Relaxed point defects in GeGaLiO4 (R3)

Each is one defect in a periodic cell, named by the atoms that it adds and removes. Nearby atoms may have rearranged, and its site needn't be the most stable one. Unless it was free, the lattice is the bulk crystal's, which may come from another functional.

One interstitial H atom (Ga12Ge12HLi12O48, charge +1), loosely relaxed in r2SCAN:
85
Lattice="6.9758 4.0275 -6.1937 -6.9758 4.0275 -6.1937 0 8.0549 6.1937" pbc="T T T"
O -2.205 6.631 -10.118
O 2.343 6.851 -10.099
O -0.141 10.678 -10.133
Li -1.625 5.789 -8.528
Li 2.802 7.785 -8.492
Li -1.156 10.627 -8.513
Ga -2.872 8.363 -6.963
Ga 1.224 5.435 -6.946
O -2.117 6.664 -6.873
Ga 1.638 10.4 -6.942
O 2.313 6.914 -6.849
O -0.184 10.697 -6.841
O -2.377 4.128 -5.725
O 0.108 5.45 -5.472
O 4.608 8.033 -5.484
O -2.252 9.234 -5.474
O 2.141 9.43 -5.477
Ga -4.264 3.785 -5.387
Ge -1.61 5.8 -5.442
Ga 5.755 6.602 -5.414
Ge 2.857 7.814 -5.432
Ge -1.222 10.67 -5.42
Ga -1.62 13.789 -5.408
O 4.679 5.106 -5.309
O -4.858 5.506 -5.288
O -2.283 12.076 -5.324
O 0.216 13.605 -5.289
O 2.371 4.052 -3.854
Ge 4.123 4.257 -3.875
Li 1.178 5.52 -3.861
Ge -5.366 6.406 -3.856
O -2.087 6.495 -3.911
O 2.348 7.049 -3.917
O -4.657 8.016 -3.859
Li -2.798 8.322 -3.879
Li 1.624 10.321 -3.867
O -0.299 10.606 -3.9
O 2.285 12.101 -3.861
Ge 1.231 13.508 -3.858
O -0.158 2.549 -3.757
O 4.813 10.633 -3.762
O -4.571 10.913 -3.737
O -2.274 3.992 -2.475
O 4.649 5.052 -2.382
O -4.96 5.542 -2.365
O 0.292 13.565 -2.357
Ge -1.214 2.581 -2.344
Ga -1.618 5.696 -2.296
Ga 2.85 7.814 -2.315
O 4.659 8.108 -2.332
Ge 5.338 9.735 -2.339
Ga -1.173 10.556 -2.304
Ge -4.157 11.824 -2.304
O 0.216 5.539 -2.203
O -2.3 9.109 -2.211
O 2.071 9.488 -2.201
O -2.371 11.996 -2.015
Li 1.612 2.294 -0.776
O -0.303 2.546 -0.825
O 2.287 4.061 -0.756
Ge 1.243 5.485 -0.774
O -2.204 6.609 -0.832
O 2.38 6.845 -0.835
O -4.612 8.066 -0.773
Ge -2.864 8.253 -0.776
Li -5.843 9.505 -0.774
Ge 1.635 10.401 -0.764
O 4.934 10.553 -0.818
O -0.127 10.65 -0.813
O -4.722 11.085 -0.798
O 2.326 12.022 -0.75
Li 4.205 12.336 -0.778
H -2.335 12.087 -0.624
O 0.311 5.58 0.729
O -2.348 9.062 0.717
O 2.043 9.556 0.737
Li -1.631 5.765 0.786
Li 2.808 7.779 0.781
Li -1.118 10.535 0.803
Ga 1.214 5.456 2.338
Ga -2.865 8.306 2.339
Ga 1.676 10.408 2.34
O 0.121 5.525 3.799
O -2.279 9.229 3.808
O 2.217 9.446 3.813

One interstitial H atom (Ga12Ge12HLi12O48, charge -1), loosely relaxed in r2SCAN:
85
Lattice="6.9758 4.0275 -6.1937 -6.9758 4.0275 -6.1937 0 8.0549 6.1937" pbc="T T T"
O -2.197 6.643 -10.129
H 0.514 8.867 -10.101
Li -1.653 5.74 -8.522
Li 2.822 7.784 -8.511
Li -1.147 10.692 -8.549
Ga 1.203 5.444 -6.97
Ga -2.84 8.306 -6.957
O -2.08 6.629 -6.875
O 2.331 6.899 -6.862
Ga 1.673 10.417 -6.945
O -0.174 10.65 -6.868
O -2.269 4.056 -5.468
O 0.128 5.469 -5.5
O 4.562 8.097 -5.506
O -2.294 9.239 -5.481
Ga -4.101 3.836 -5.446
O -4.602 5.593 -5.351
Ge -1.634 5.701 -5.437
Ga 5.766 6.72 -5.384
Ge 2.824 7.827 -5.445
O 2.08 9.426 -5.448
Ge -1.224 10.647 -5.446
O -2.297 12.055 -5.444
Ga -1.635 13.766 -5.406
O 4.726 5.176 -5.276
O 0.202 13.578 -5.304
O -4.589 2.842 -3.97
O 2.402 4.044 -3.881
Ge 4.155 4.279 -3.874
Li 1.153 5.504 -3.883
Ge -5.51 6.13 -3.862
O -1.923 6.566 -3.922
O 2.353 7.037 -3.924
Li -2.875 8.26 -3.873
Li 1.606 10.367 -3.869
O -0.309 10.581 -3.926
Ge 1.251 13.567 -3.892
O -4.684 7.799 -3.778
O 2.295 12.144 -3.825
O -0.138 2.592 -3.748
O 4.789 10.644 -3.746
O -4.684 10.769 -3.75
O -2.262 3.996 -2.361
O 4.677 5.055 -2.37
Ge -4.157 11.738 -2.382
O -2.402 12.029 -2.391
O 0.302 13.611 -2.393
Ge -1.179 2.606 -2.323
O -4.759 5.571 -2.278
Ga -1.641 5.721 -2.314
Ga 2.827 7.826 -2.325
O 4.631 8.128 -2.323
Ge 5.326 9.752 -2.32
Ga -1.233 10.619 -2.329
O 0.204 5.482 -2.211
O -2.335 9.141 -2.207
O 2.08 9.512 -2.222
O 2.314 6.874 -0.857
O -0.133 10.668 -0.863
Li 1.666 2.266 -0.779
O -0.282 2.532 -0.793
O 2.311 4.063 -0.823
Ge 1.236 5.464 -0.788
O -2.144 6.662 -0.827
Ge -2.851 8.286 -0.761
Li -5.811 9.557 -0.773
Ge 1.625 10.418 -0.786
O 4.91 10.576 -0.799
O -4.627 11.056 -0.813
O 2.329 12.035 -0.765
Li 4.218 12.382 -0.755
O -4.598 8.092 -0.642
O 0.309 5.545 0.708
O -2.282 9.056 0.736
O 2.032 9.56 0.712
Li -1.61 5.805 0.787
Li 2.76 7.703 0.806
Li -1.122 10.616 0.784
O -0.13 3.116 2.22
Ga 1.141 5.175 2.347
Ga -2.852 8.337 2.346
Ga 1.69 10.396 2.337
O 0.102 5.56 3.838
O -2.233 9.238 3.818
O 2.144 9.358 3.77
